Relaxed crystal structures

ScNi3As2 (C2/m), relaxed in r2SCAN:
{"group": "C2/m", "cell": {"a": 15.228, "b": 3.721, "c": 9.196, "beta": 106.5}, "sites": [["Sc", "2a", 0, 0, 0], ["Sc", "4i", 0.1541, 0, 0.6999], ["Ni", "2d", 0, 0.5, 0.5], ["Ni", "4i", 0.042, 0, 0.3356], ["Ni", "4i", 0.2158, 0, 0.3895], ["Ni", "4i", 0.321, 0, 0.0306], ["Ni", "4i", 0.3811, 0, 0.8012], ["As", "4i", 0.1987, 0, 0.1336], ["As", "4i", 0.36, 0, 0.5399], ["As", "4i", 0.4604, 0, 0.2111]]}

ScNi3As2 (C2/m), relaxed in LDA:
{"group": "C2/m", "cell": {"a": 15.034, "b": 3.671, "c": 9.023, "beta": 106.77}, "sites": [["Sc", "2a", 0, 0, 0], ["Sc", "4i", 0.1545, 0, 0.7005], ["Ni", "2d", 0, 0.5, 0.5], ["Ni", "4i", 0.0414, 0, 0.3369], ["Ni", "4i", 0.2147, 0, 0.3901], ["Ni", "4i", 0.3198, 0, 0.0301], ["Ni", "4i", 0.382, 0, 0.8023], ["As", "4i", 0.1978, 0, 0.1329], ["As", "4i", 0.3601, 0, 0.5392], ["As", "4i", 0.46, 0, 0.2108]]}
